Relaxed structures: C2/m Ni3Sn4(100) on Fd-3m YPt2(100)

4 cells of Ni3Sn4(100) on 3 of YPt2(100), with [001] along [011]; the film is strained by +3.8% and +0.2% in the plane and −1.6% along its normal. The learned potential PET-MAD placed the film on the substrate, for up to three pairs of terminations. DFT then relaxed up to 6 Å on each side of the interface, with the rest of the substrate held and the rest of the film rigid, and the same atoms of each slab alone.

The interface (24 Ni, 42 Pt, 32 Sn and 21 Y atoms), relaxed in r2SCAN+rVV10:
119
Lattice="5.3971 0 0 0 16.1913 0 0 0 38.4" pbc="T T F"
Pt 5.396 3.513 7.362
Pt 5.396 8.911 7.362
Pt 5.396 14.308 7.362
Y 2.7 2.642 7.872
Y 2.7 8.039 7.872
Y 2.7 13.437 7.872
Pt 1.296 0.063 8.757
Pt 4.094 0.061 8.755
Pt 1.296 5.46 8.757
Pt 4.094 5.458 8.755
Pt 1.296 10.857 8.757
Pt 4.094 10.855 8.755
Y 0.003 2.597 9.854
Y 0.003 7.994 9.854
Y 0.003 13.391 9.854
Pt 2.698 1.362 10.649
Pt 2.698 6.759 10.649
Pt 2.698 12.156 10.649
Pt 2.697 4.079 10.654
Pt 2.697 9.476 10.654
Pt 2.697 14.873 10.654
Y 0 5.351 11.648
Y 0 10.748 11.648
Y 0 16.145 11.648
Pt 1.349 2.699 12.561
Pt 4.048 2.699 12.561
Pt 1.349 8.096 12.561
Pt 4.048 8.096 12.561
Pt 1.349 13.493 12.561
Pt 4.048 13.493 12.561
Y 2.699 0 13.515
Y 2.699 5.397 13.515
Y 2.699 10.794 13.515
Pt 0 1.349 14.469
Pt 0 4.048 14.469
Pt 0 6.746 14.469
Pt 0 9.445 14.469
Pt 0 12.143 14.469
Pt 0 14.842 14.469
Y 2.755 2.684 15.411
Y 2.755 8.114 15.409
Y 2.629 13.494 15.373
Pt 1.395 5.396 16.283
Pt 4.079 5.397 16.308
Pt 4.018 0.042 16.43
Pt 1.356 0.057 16.394
Pt 1.354 10.737 16.397
Pt 4.016 10.75 16.43
Y 0.115 2.723 17.277
Y 0.113 8.069 17.276
Y 5.273 13.49 17.291
Pt 2.747 3.965 18.084
Pt 2.745 6.832 18.083
Pt 2.624 12.206 18.229
Pt 2.622 14.781 18.228
Pt 2.575 1.32 18.53
Pt 2.575 9.476 18.531
Y 0.472 5.395 19.216
Y 5.207 0.089 19.259
Y 5.208 10.701 19.261
Pt 4.477 3.017 19.915
Pt 4.477 7.774 19.915
Pt 0.709 13.492 19.945
Ni 1.781 3.121 20.31
Ni 1.78 7.671 20.309
Ni 2.245 11.436 20.544
Ni 2.244 15.545 20.545
Sn 3.631 13.491 21.048
Sn 3.117 5.394 21.147
Sn 3.21 1.334 21.526
Sn 3.208 9.455 21.527
Sn 0.282 3.373 22.355
Sn 0.282 7.416 22.355
Sn 0.436 11.493 22.375
Sn 0.435 15.488 22.375
Ni 2.932 3.384 23.027
Ni 2.933 7.406 23.028
Ni 3.091 11.532 23.057
Ni 3.091 15.448 23.057
Ni 4.491 5.394 23.595
Ni 4.648 13.49 23.665
Ni 4.595 1.354 23.759
Ni 4.595 9.435 23.758
Sn 1.765 5.395 24.207
Sn 1.862 13.49 24.243
Sn 1.839 1.329 24.291
Sn 1.839 9.46 24.291
Sn 4.221 3.394 25.393
Sn 4.221 7.394 25.393
Sn 4.255 11.486 25.411
Sn 4.254 15.494 25.411
Ni 0.265 1.346 26.229
Ni 0.265 5.394 26.229
Ni 0.265 9.442 26.229
Ni 0.265 13.49 26.229
Sn 1.684 3.372 27.077
Sn 1.684 7.42 27.077
Sn 1.684 11.468 27.077
Sn 1.684 15.516 27.077
Sn 4.154 1.348 28.261
Sn 4.154 5.396 28.261
Sn 4.154 9.443 28.261
Sn 4.154 13.491 28.261
Ni 1.389 1.35 28.687
Ni 1.389 5.397 28.687
Ni 1.389 9.445 28.687
Ni 1.389 13.493 28.687
Ni 2.994 3.372 29.377
Ni 2.994 7.419 29.377
Ni 2.994 11.467 29.377
Ni 2.994 15.515 29.377
Sn 0.256 3.373 30.176
Sn 0.256 7.42 30.176
Sn 0.256 11.468 30.176
Sn 0.256 15.516 30.176
Sn 2.528 1.351 31.072
Sn 2.528 5.398 31.072
Sn 2.528 9.446 31.072
Sn 2.528 13.494 31.072

The strained slab of C2/m Ni3Sn4(100) alone (24 Ni and 32 Sn atoms), relaxed in r2SCAN+rVV10:
56
Lattice="5.3971 0 0 0 16.1913 0 0 0 24" pbc="T T F"
Ni 2.16 3.37 6.85
Ni 2.161 7.417 6.85
Ni 2.161 11.464 6.85
Ni 2.161 15.511 6.85
Sn 3.459 1.344 7.414
Sn 3.461 5.393 7.414
Sn 3.461 9.44 7.414
Sn 3.461 13.487 7.414
Sn 0.277 3.367 8.407
Sn 0.278 7.415 8.408
Sn 0.278 11.463 8.407
Sn 0.278 15.511 8.407
Ni 3.011 3.367 9.209
Ni 3.01 7.415 9.209
Ni 3.011 11.463 9.209
Ni 3.011 15.511 9.209
Ni 4.594 1.343 9.779
Ni 4.594 5.391 9.78
Ni 4.594 9.438 9.779
Ni 4.595 13.486 9.78
Sn 1.808 1.343 10.31
Sn 1.809 5.391 10.31
Sn 1.809 9.439 10.31
Sn 1.809 13.487 10.31
Sn 4.248 3.366 11.492
Sn 4.248 7.414 11.493
Sn 4.248 11.462 11.493
Sn 4.248 15.51 11.492
Ni 0.263 1.342 12.292
Ni 0.263 5.39 12.292
Ni 0.263 9.438 12.292
Ni 0.263 13.485 12.292
Sn 1.681 3.368 13.14
Sn 1.681 7.416 13.14
Sn 1.681 11.463 13.14
Sn 1.681 15.511 13.14
Sn 4.151 1.343 14.325
Sn 4.151 5.391 14.325
Sn 4.151 9.439 14.325
Sn 4.151 13.487 14.325
Ni 1.387 1.345 14.75
Ni 1.387 5.393 14.75
Ni 1.387 9.441 14.75
Ni 1.387 13.489 14.75
Ni 2.991 3.367 15.44
Ni 2.991 7.415 15.44
Ni 2.991 11.463 15.44
Ni 2.991 15.511 15.44
Sn 0.253 3.368 16.239
Sn 0.253 7.416 16.239
Sn 0.253 11.464 16.239
Sn 0.253 15.512 16.239
Sn 2.525 1.346 17.135
Sn 2.525 5.394 17.135
Sn 2.525 9.442 17.135
Sn 2.525 13.49 17.135

The interface (24 Ni, 42 Pt, 32 Sn and 21 Y atoms), relaxed in r2SCAN+rVV10:
119
Lattice="5.3971 0 0 0 16.1913 0 0 0 38.4" pbc="T T F"
Pt 0.001 1.44 7.415
Pt 0.001 3.992 7.395
Pt 0.001 6.837 7.415
Pt 0.001 9.389 7.395
Pt 0.001 12.234 7.415
Pt 0.001 14.786 7.395
Y 2.698 2.71 7.958
Y 2.698 8.107 7.958
Y 2.698 13.504 7.958
Pt 1.34 0.001 9.215
Pt 1.34 5.398 9.215
Pt 4.061 5.395 9.217
Pt 1.34 10.795 9.215
Pt 4.061 10.792 9.217
Pt 4.061 16.189 9.217
Y 0.003 2.704 10.044
Y 0.003 8.101 10.044
Y 0.003 13.498 10.044
Pt 2.7 1.362 11.055
Pt 2.697 4.05 11.067
Pt 2.7 6.759 11.055
Pt 2.697 9.447 11.067
Pt 2.7 12.156 11.055
Pt 2.697 14.844 11.067
Y 0.001 0.001 12.005
Y 0.001 5.398 12.005
Y 0.001 10.795 12.005
Pt 1.349 2.699 12.942
Pt 4.048 2.699 12.942
Pt 1.349 8.096 12.942
Pt 4.048 8.096 12.942
Pt 1.349 13.493 12.942
Pt 4.048 13.493 12.942
Y 2.699 0 13.896
Y 2.699 5.397 13.896
Y 2.699 10.794 13.896
Pt 5.371 6.739 14.848
Pt 0.024 9.45 14.811
Pt 0.017 12.141 14.833
Pt 5.374 1.335 14.864
Pt 5.378 4.047 14.873
Pt 5.327 14.839 14.855
Y 2.63 2.729 15.782
Y 2.746 8.098 15.798
Y 2.692 13.514 15.804
Pt 1.538 10.761 16.615
Pt 1.468 5.453 16.681
Pt 3.932 0.01 16.778
Pt 4.229 10.765 16.786
Pt 1.26 16.116 16.767
Pt 4.146 5.412 16.881
Y 0.028 8.112 17.639
Y 5.296 2.769 17.663
Y 5.377 13.443 17.665
Pt 2.775 12.241 18.492
Pt 2.483 1.458 18.578
Pt 2.779 9.49 18.641
Pt 2.599 4.085 18.73
Pt 2.733 6.816 18.692
Pt 2.519 14.873 18.828
Y 5.159 0.005 19.459
Y 0.12 5.527 19.574
Y 5.394 10.71 19.552
Ni 0.789 2.751 20.293
Ni 1.389 8.31 20.332
Ni 1.338 12.952 20.33
Ni 2.059 0.59 20.864
Sn 3.53 2.693 20.923
Sn 2.684 10.509 21.25
Sn 2.87 6.467 21.357
Sn 3.046 14.535 21.421
Sn 5.237 8.453 22.212
Sn 5.312 12.563 22.308
Sn 0.129 4.366 22.445
Sn 0.092 0.451 22.499
Ni 2.724 4.408 22.959
Ni 2.634 8.494 23.032
Ni 2.611 12.53 22.996
Ni 2.73 0.361 23.197
Ni 4.189 10.514 23.524
Ni 4.248 6.429 23.62
Ni 4.228 2.419 23.671
Ni 4.272 14.54 23.721
Sn 1.498 6.499 24.216
Sn 1.419 10.49 24.163
Sn 1.559 2.424 24.25
Sn 1.503 14.505 24.258
Sn 3.898 8.492 25.337
Sn 3.898 4.441 25.368
Sn 3.88 12.485 25.354
Sn 3.916 0.383 25.454
Ni 5.317 2.402 26.185
Ni 5.317 6.45 26.185
Ni 5.317 10.498 26.185
Ni 5.317 14.546 26.185
Sn 1.338 0.38 27.033
Sn 1.338 4.428 27.033
Sn 1.338 8.476 27.033
Sn 1.338 12.524 27.033
Sn 3.808 2.404 28.217
Sn 3.808 6.451 28.217
Sn 3.808 10.499 28.217
Sn 3.808 14.547 28.217
Ni 1.044 2.406 28.643
Ni 1.044 6.453 28.643
Ni 1.044 10.501 28.643
Ni 1.044 14.549 28.643
Ni 2.648 0.38 29.332
Ni 2.648 4.427 29.332
Ni 2.648 8.475 29.332
Ni 2.648 12.523 29.332
Sn 5.307 0.381 30.132
Sn 5.307 4.428 30.132
Sn 5.307 8.476 30.132
Sn 5.307 12.524 30.132
Sn 2.182 2.406 31.028
Sn 2.182 6.454 31.028
Sn 2.182 10.502 31.028
Sn 2.182 14.55 31.028

The interface (24 Ni, 42 Pt, 32 Sn and 21 Y atoms), relaxed in r2SCAN+rVV10:
119
Lattice="5.3971 0 0 0 16.1913 0 0 0 38.4" pbc="T T F"
Y 2.321 0.007 7.379
Y 2.321 5.404 7.379
Y 2.321 10.801 7.379
Pt 0.07 1.44 8.233
Pt 0.057 3.978 8.227
Pt 0.07 6.837 8.233
Pt 0.057 9.375 8.227
Pt 0.07 12.234 8.233
Pt 0.057 14.772 8.227
Y 2.628 2.708 9.281
Y 2.628 8.105 9.281
Y 2.628 13.502 9.281
Pt 3.808 0.01 9.859
Pt 3.808 5.407 9.859
Pt 3.808 10.804 9.859
Pt 1.11 -0.001 10.272
Pt 1.11 5.396 10.272
Pt 1.11 10.793 10.272
Y 5.338 2.698 11.119
Y 5.338 8.095 11.119
Y 5.338 13.493 11.119
Pt 2.717 1.361 11.982
Pt 2.724 4.074 12.004
Pt 2.717 6.758 11.982
Pt 2.724 9.471 12.004
Pt 2.717 12.155 11.982
Pt 2.724 14.868 12.004
Y 0 0 12.951
Y 0 5.397 12.951
Y 0 10.794 12.951
Pt 1.349 2.699 13.905
Pt 4.048 2.699 13.905
Pt 1.349 8.096 13.905
Pt 4.048 8.096 13.905
Pt 1.349 13.493 13.905
Pt 4.048 13.493 13.905
Y 2.719 0 14.858
Y 2.717 5.416 14.864
Y 2.704 10.79 14.894
Pt 5.396 1.35 15.8
Pt 0.007 4.06 15.808
Pt 5.36 6.739 15.813
Pt 0.016 9.453 15.793
Pt 0.027 12.145 15.792
Pt 5.372 14.859 15.79
Y 2.579 2.709 16.761
Y 2.827 8.082 16.795
Y 2.812 13.503 16.771
Pt 1.524 5.473 17.588
Pt 1.519 16.133 17.565
Pt 1.355 10.79 17.669
Pt 4.017 10.819 17.652
Pt 4.194 0.052 17.788
Pt 4.194 5.316 17.824
Y 5.176 2.667 18.612
Y 0.193 13.489 18.642
Y 0.218 8.109 18.658
Pt 2.511 1.337 19.596
Pt 2.457 4.052 19.628
Pt 2.942 6.792 19.627
Pt 2.708 9.447 19.582
Pt 2.646 12.116 19.628
Pt 2.909 14.779 19.554
Ni 4.83 0.437 20.377
Ni 4.814 4.805 20.387
Sn 0.355 10.835 20.824
Ni 4.617 8.502 20.928
Ni 4.51 13.209 20.917
Sn 0.802 2.619 21.379
Sn 0.833 6.607 21.367
Sn 0.92 14.853 21.384
Sn 3.137 0.652 22.299
Sn 3.114 4.6 22.311
Sn 2.737 8.809 22.399
Sn 2.756 12.546 22.442
Ni 0.329 0.621 23.016
Ni 0.31 4.615 23.004
Ni 0.239 12.667 23.019
Ni 0.265 8.693 23.098
Ni 1.935 2.618 23.696
Ni 1.884 6.612 23.715
Ni 1.882 14.767 23.738
Ni 1.744 10.688 23.846
Sn 4.5 14.716 24.142
Sn 4.491 6.68 24.165
Sn 4.49 10.682 24.209
Sn 4.552 2.616 24.253
Sn 1.513 0.59 25.388
Sn 1.51 4.619 25.392
Sn 1.482 12.747 25.439
Sn 1.497 8.644 25.454
Ni 2.946 2.6 26.196
Ni 2.946 6.648 26.196
Ni 2.946 10.696 26.196
Ni 2.946 14.744 26.196
Sn 4.364 0.578 27.044
Sn 4.364 4.626 27.044
Sn 4.364 8.674 27.044
Sn 4.364 12.722 27.044
Sn 1.438 2.602 28.229
Sn 1.438 6.65 28.229
Sn 1.438 10.697 28.229
Sn 1.438 14.745 28.229
Ni 4.07 2.604 28.655
Ni 4.07 6.652 28.655
Ni 4.07 10.699 28.655
Ni 4.07 14.747 28.655
Ni 0.277 0.578 29.344
Ni 0.277 4.625 29.344
Ni 0.277 8.673 29.344
Ni 0.277 12.721 29.344
Sn 2.937 0.579 30.143
Sn 2.937 4.627 30.143
Sn 2.937 8.674 30.143
Sn 2.937 12.722 30.143
Sn 5.209 2.605 31.039
Sn 5.209 6.652 31.039
Sn 5.209 10.7 31.039
Sn 5.209 14.748 31.039
